Relaxed crystal structures

Mn2ZrS6 (P-3m1), relaxed in r2SCAN+rVV10:
{"group": "P-3m1", "cell": {"a": 3.489, "c": 16.831}, "sites": [["Mn", "2c", 0, 0, 0.3392], ["Zr", "1a", 0, 0, 0], ["S", "2d", "1/3", "2/3", 0.0908], ["S", "2d", "1/3", "2/3", 0.4137], ["S", "2d", "1/3", "2/3", 0.7354]]}

Mn2ZrSe6 (P-3m1), relaxed in r2SCAN+rVV10:
{"group": "P-3m1", "cell": {"a": 3.659, "c": 17.467}, "sites": [["Mn", "2c", 0, 0, 0.3417], ["Zr", "1a", 0, 0, 0], ["Se", "2d", "1/3", "2/3", 0.0932], ["Se", "2d", "1/3", "2/3", 0.4189], ["Se", "2d", "1/3", "2/3", 0.7356]]}

Mn2HfS6 (P-3m1), relaxed in r2SCAN+rVV10:
{"group": "P-3m1", "cell": {"a": 3.472, "c": 16.908}, "sites": [["Mn", "2c", 0, 0, 0.3391], ["Hf", "1a", 0, 0, 0], ["S", "2d", "1/3", "2/3", 0.0891], ["S", "2d", "1/3", "2/3", 0.4136], ["S", "2d", "1/3", "2/3", 0.7355]]}

Mn2TiSe6 (P-3m1), relaxed in r2SCAN+rVV10:
{"group": "P-3m1", "cell": {"a": 3.554, "c": 17.599}, "sites": [["Mn", "2c", 0, 0, 0.3368], ["Ti", "1a", 0, 0, 0], ["Se", "2d", "1/3", "2/3", 0.0862], ["Se", "2d", "1/3", "2/3", 0.4158], ["Se", "2d", "1/3", "2/3", 0.7422]]}

Mn2HfSe6 (P-3m1), relaxed in r2SCAN+rVV10:
{"group": "P-3m1", "cell": {"a": 3.644, "c": 17.565}, "sites": [["Mn", "2c", 0, 0, 0.3418], ["Hf", "1a", 0, 0, 0], ["Se", "2d", "1/3", "2/3", 0.0914], ["Se", "2d", "1/3", "2/3", 0.4188], ["Se", "2d", "1/3", "2/3", 0.7354]]}

Mn2HfSe6 (P-3m1), relaxed in r2SCAN+U:
{"group": "P-3m1", "cell": {"a": 3.711, "c": 18.171}, "sites": [["Mn", "2c", 0, 0, 0.3441], ["Hf", "1a", 0, 0, 0], ["Se", "2d", "1/3", "2/3", 0.0869], ["Se", "2d", "1/3", "2/3", 0.4192], ["Se", "2d", "1/3", "2/3", 0.7313]]}
